Relaxed crystal structures

InNbWN4 (P4/nmm), relaxed in r2SCAN:
{"group": "P4/nmm", "origin": 2, "cell": {"a": 3.632, "c": 15.125}, "sites": [["In", "2c", 0.25, 0.25, 0.4049], ["Nb", "2c", 0.25, 0.25, 0.074], ["W", "2c", 0.25, 0.25, 0.7815], ["N", "2a", 0.75, 0.25, 0], ["N", "2c", 0.25, 0.25, 0.6636], ["N", "4f", 0.75, 0.25, 0.1687]]}

InNbWN4 (Pmma), relaxed in r2SCAN:
{"group": "Pmma", "cell": {"a": 11.185, "b": 3.03, "c": 5.113}, "sites": [["In", "2a", 0, 0, 0], ["Nb", "2e", 0.25, 0, 0.3473], ["W", "2f", 0.25, 0.5, 0.8312], ["N", "4i", 0.1417, 0, 0.691], ["N", "4j", 0.1391, 0.5, 0.1568]]}

InNbWN4 (R3), relaxed in r2SCAN:
{"group": "R3", "cell": {"a": 5.732, "c": 14.893}, "sites": [["In", "3a", 0, 0, 0], ["Nb", "3a", 0, 0, 0.479], ["W", "3a", 0, 0, 0.7307], ["N", "3a", 0, 0, 0.6081], ["N", "9b", 0.0456, 0.3366, 0.4337]]}

InNbWN4 (P4122), relaxed in r2SCAN:
{"group": "P4_122", "cell": {"a": 6.261, "c": 8.814}, "sites": [["In", "4c", 0.2619, 0.2619, 0.375], ["W", "4a", 0, 0.2253, 0], ["Nb", "4b", 0.5, 0.2445, 0], ["N", "8d", 0.9871, 0.2465, 0.2368], ["N", "8d", 0.5395, 0.2449, 0.2387]]}

InNbWN4 (P3m1), relaxed in r2SCAN:
{"group": "P3m1", "cell": {"a": 6.189, "c": 15.75}, "sites": [["Nb", "1a", 0, 0, 0.998], ["Nb", "1c", "2/3", "1/3", 0.3196], ["Nb", "1b", "1/3", "2/3", 0.6559], ["W", "3d", 0.8537, 0.1463, 0.1688], ["W", "3d", 0.5201, 0.4799, 0.5031], ["Nb", "3d", 0.169, 0.831, 0.8353], ["In", "1a", 0, 0, 0.3828], ["In", "1a", 0, 0, 0.6313], ["In", "1c", "2/3", "1/3", 0.7189], ["In", "1c", "2/3", "1/3", 0.9761], ["In", "1b", "1/3", "2/3", 0.0411], ["In", "1b", "1/3", "2/3", 0.3076], ["N", "1a", 0, 0, 0.2532], ["N", "1a", 0, 0, 0.7681], ["N", "1c", "2/3", "1/3", 0.5883], ["N", "1c", "2/3", "1/3", 0.109], ["N", "1b", "1/3", "2/3", 0.9063], ["N", "1b", "1/3", "2/3", 0.4416], ["N", "3d", 0.1522, 0.8478, 0.0898], ["N", "3d", 0.8496, 0.1504, 0.9172], ["N", "3d", 0.8166, 0.1834, 0.4251], ["N", "3d", 0.5157, 0.4843, 0.2469], ["N", "3d", 0.481, 0.519, 0.7603], ["N", "3d", 0.1836, 0.8164, 0.5818]]}

InNbWN4 (Cm), relaxed in r2SCAN:
{"group": "Cm", "cell": {"a": 10.693, "b": 18.567, "c": 6.37, "beta": 124.11}, "sites": [["Nb", "2a", 0.996, 0, 0.988], ["Nb", "2a", 0.0117, 0, 0.5109], ["Nb", "4b", 0.2742, 0.0857, 0.5067], ["Nb", "4b", 1.0102, 0.3264, 0.9913], ["W", "4b", 0.0417, 0.3359, 0.5289], ["W", "4b", 0.2548, 0.406, 0.5283], ["W", "4b", 0.2578, 0.263, 0.5328], ["In", "2a", 0.3857, 0, 0.1213], ["In", "2a", 0.6494, 0, 0.9339], ["In", "4b", 0.4022, 0.3341, 0.1753], ["In", "4b", 0.6543, 0.334, 0.925], ["N", "2a", 0.2636, 0, 0.2985], ["N", "4b", 0.0369, 0.0736, 0.3011], ["N", "2a", 0.2529, 0, 0.7262], ["N", "2a", 0.7765, 0, 0.7646], ["N", "4b", 1.0047, 0.0755, 0.7737], ["N", "2a", 0.7833, 0, 0.335], ["N", "4b", 0.2572, 0.3345, 0.2941], ["N", "4b", 0.0289, 0.4103, 0.292], ["N", "4b", 0.0328, 0.2588, 0.2921], ["N", "4b", 0.2704, 0.3345, 0.7869], ["N", "4b", 0.7847, 0.3301, 0.7674], ["N", "4b", 1.0108, 0.4062, 0.7704], ["N", "4b", 1.005, 0.2562, 0.7589], ["N", "4b", 0.7866, 0.3299, 0.3275]]}

InNbWN4 (Cc), relaxed in r2SCAN:
{"group": "Cc", "cell": {"a": 8.909, "b": 8.887, "c": 14.099, "beta": 109.9}, "sites": [["W", "4a", 0.075, 0.2218, 0.925], ["W", "4a", 0.8616, 0.0089, 0.9234], ["W", "4a", 0.1467, 0.0143, 0.0665], ["Nb", "4a", 0.9003, 0.2741, 0.0849], ["Nb", "4a", 0.5045, 0.0079, 0.2686], ["Nb", "4a", 0.2433, 0.7584, 0.2618], ["In", "4a", 0.3283, 0.3876, 0.167], ["In", "4a", 0.1681, 0.1334, 0.32], ["In", "4a", 0.5049, 0.1224, 0.0011], ["N", "4a", 0.0856, 0.9923, 0.9146], ["N", "4a", 0.8472, 0.235, 0.9221], ["N", "4a", 0.1507, 0.2403, 0.0771], ["N", "4a", 0.9257, 0.0119, 0.0751], ["N", "4a", 0.3997, 0.9905, 0.0859], ["N", "4a", 0.1828, 0.7694, 0.09], ["N", "4a", 0.2634, 0.9921, 0.2362], ["N", "4a", 0.4824, 0.7768, 0.2399], ["N", "4a", 0.5988, 0.0205, 0.4132], ["N", "4a", 0.8148, 0.2398, 0.4102], ["N", "4a", 0.5167, 0.2475, 0.2608], ["N", "4a", 0.7425, 0.0254, 0.261]]}

InNbWN4 (P3), relaxed in r2SCAN:
{"group": "P3", "cell": {"a": 5.848, "c": 34.641}, "sites": [["N", "1b", "1/3", "2/3", 0], ["N", "3d", 0.8346, 0.1662, 0.0018], ["W", "1c", "2/3", "1/3", 0.0368], ["W", "3d", 0.1645, 0.8345, 0.0367], ["N", "1b", "1/3", "2/3", 0.0721], ["N", "3d", 0.8311, 0.17, 0.075], ["Nb", "3d", 0.4885, 0.5113, 0.116], ["N", "1c", "2/3", "1/3", 0.154], ["N", "3d", 0.1665, 0.8337, 0.1553], ["W", "1b", "1/3", "2/3", 0.1935], ["Nb", "3d", 0.8343, 0.1657, 0.1936], ["N", "1c", "2/3", "1/3", 0.2331], ["N", "3d", 0.1668, 0.8334, 0.2318], ["Nb", "3d", 0.489, 0.511, 0.2713], ["N", "1b", "1/3", "2/3", 0.3148], ["N", "3d", 0.8319, 0.1695, 0.312], ["W", "1c", "2/3", "1/3", 0.3501], ["W", "3d", 0.1642, 0.8339, 0.3506], ["N", "1b", "1/3", "2/3", 0.3872], ["N", "3d", 0.8355, 0.1684, 0.3855], ["In", "3d", 0.3345, 0.0006, 0.4423], ["In", "1a", 0, 0, 0.5183], ["In", "1b", "1/3", "2/3", 0.5181], ["In", "1c", "2/3", "1/3", 0.5191], ["N", "3d", 0.3323, -0.0074, 0.6259], ["N", "3d", 0.3339, 0.0096, 0.6574], ["N", "1a", 0, 0, 0.8052], ["N", "1a", 0, 0, 0.8367], ["N", "1b", "1/3", "2/3", 0.7468], ["N", "1b", "1/3", "2/3", 0.7784], ["N", "1c", "2/3", "1/3", 0.807], ["N", "1c", "2/3", "1/3", 0.8386], ["In", "3d", 0.3226, -0.0192, 0.945]]}

In3Nb3W3N8 (P3), no spin, relaxed in r2SCAN:
{"group": "P3", "cell": {"a": 5.844, "c": 22.98}, "sites": [["N", "1b", "1/3", "2/3", 0], ["N", "3d", 0.8358, 0.1677, 0.0019], ["W", "1c", "2/3", "1/3", 0.0549], ["W", "3d", 0.1641, 0.8339, 0.0547], ["N", "1b", "1/3", "2/3", 0.1085], ["N", "3d", 0.8315, 0.1699, 0.1125], ["Nb", "3d", 0.4887, 0.511, 0.1743], ["N", "1c", "2/3", "1/3", 0.2319], ["N", "3d", 0.1664, 0.8339, 0.2337], ["W", "1b", "1/3", "2/3", 0.2913], ["Nb", "3d", 0.8339, 0.166, 0.2913], ["N", "1c", "2/3", "1/3", 0.3508], ["N", "3d", 0.1664, 0.8338, 0.349], ["Nb", "3d", 0.489, 0.511, 0.4084], ["N", "1b", "1/3", "2/3", 0.4742], ["N", "3d", 0.8316, 0.1698, 0.47], ["W", "1c", "2/3", "1/3", 0.5275], ["W", "3d", 0.1644, 0.8336, 0.528], ["N", "1b", "1/3", "2/3", 0.583], ["N", "3d", 0.8355, 0.1677, 0.5805], ["In", "3d", 0.3346, 0.0054, 0.6672], ["In", "1a", 0, 0, 0.7963], ["In", "1b", "1/3", "2/3", 0.778], ["In", "1c", "2/3", "1/3", 0.7991], ["In", "3d", 0.3296, -0.0142, 0.9164]]}

InNbWN4 (Imm2), relaxed in r2SCAN:
{"group": "Imm2", "cell": {"a": 6.285, "b": 18.849, "c": 8.823}, "sites": [["In", "2a", 0, 0, 0], ["In", "2b", 0, 0.5, 0.2507], ["In", "4d", 0, 0.1696, 0.2664], ["In", "4d", 0, 0.3282, 0.014], ["Nb", "4d", 0, 0.0797, 0.6049], ["Nb", "8e", 0.25, 0.1613, 0.902], ["W", "4c", 0.2913, 0, 0.3627], ["W", "4d", 0, 0.2409, 0.6394], ["W", "4d", 0, 0.4173, 0.6404], ["N", "4c", 0.2287, 0, 0.6083], ["N", "4c", 0.275, 0, 0.1342], ["N", "4d", 0, 0.0724, 0.3853], ["N", "4d", 0, 0.0932, 0.8696], ["N", "4d", 0, 0.2397, 0.8691], ["N", "4d", 0, 0.2598, 0.4117], ["N", "4d", 0, 0.4082, 0.3887], ["N", "4d", 0, 0.4168, 0.8756], ["N", "8e", 0.2212, 0.333, 0.6315], ["N", "8e", 0.2217, 0.1698, 0.6459]]}

InNbWN4 (C2), relaxed in r2SCAN:
{"group": "I2", "cell": {"a": 18.607, "b": 8.844, "c": 6.382, "beta": 90.1}, "sites": [["Nb", "4c", -0.007, 0.8553, 0.2569], ["Nb", "4c", 0.0859, 0.1249, 0.0417], ["Nb", "4c", 0.3272, 0.862, 0.7133], ["W", "4c", 0.3341, 0.8998, 0.2195], ["W", "4c", 0.4056, 0.1113, 0.0133], ["W", "4c", 0.2632, 0.1169, 0.0148], ["In", "2a", 0, 0.5006, 0], ["In", "2b", 0, 0.2423, 0.5], ["In", "4c", 0.3341, 0.5102, -0.0035], ["In", "4c", 0.334, 0.2588, 0.5188], ["N", "4c", 0.0011, 0.1142, 0.2202], ["N", "4c", 0.0731, 0.8925, -0.0054], ["N", "4c", 0.0008, 0.6343, 0.2799], ["N", "4c", 0.0747, 0.8614, 0.4961], ["N", "4c", 0.3346, 0.1278, 0.2567], ["N", "4c", 0.3342, 0.1152, 0.7778], ["N", "4c", 0.409, 0.8838, -0.0027], ["N", "4c", 0.2584, 0.891, -0.0096], ["N", "4c", 0.3296, 0.642, 0.2722], ["N", "4c", 0.3308, 0.6409, 0.7168], ["N", "4c", 0.4053, 0.866, 0.4916], ["N", "4c", 0.2561, 0.8642, 0.4843]]}

InNbWN4 (P-1), relaxed in r2SCAN:
{"group": "P-1", "cell": {"a": 3.901, "b": 9.503, "c": 11.264, "alpha": 109, "beta": 99.82, "gamma": 102.03}, "sites": [["In", "2i", 0.0283, 0.0062, 0.3745], ["In", "2i", 0.1647, 0.9309, 0.8551], ["Nb", "2i", 0.2654, 0.6658, 0.3511], ["Nb", "2i", 0.3612, 0.6131, 0.6063], ["W", "2i", 0.1456, 0.7223, 0.0726], ["W", "2i", 0.4721, 0.5775, 0.8707], ["N", "2i", 0.0411, 0.4609, 0.1182], ["N", "2i", 0.1804, 0.4524, 0.4102], ["N", "2i", 0.2238, 0.8998, 0.043], ["N", "2i", 0.2837, 0.8139, 0.2668], ["N", "2i", 0.2982, 0.4118, 0.6895], ["N", "2i", 0.3831, 0.3331, 0.9291], ["N", "2i", 0.4238, 0.7766, 0.5356], ["N", "2i", 0.4848, 0.2669, 0.1927]]}
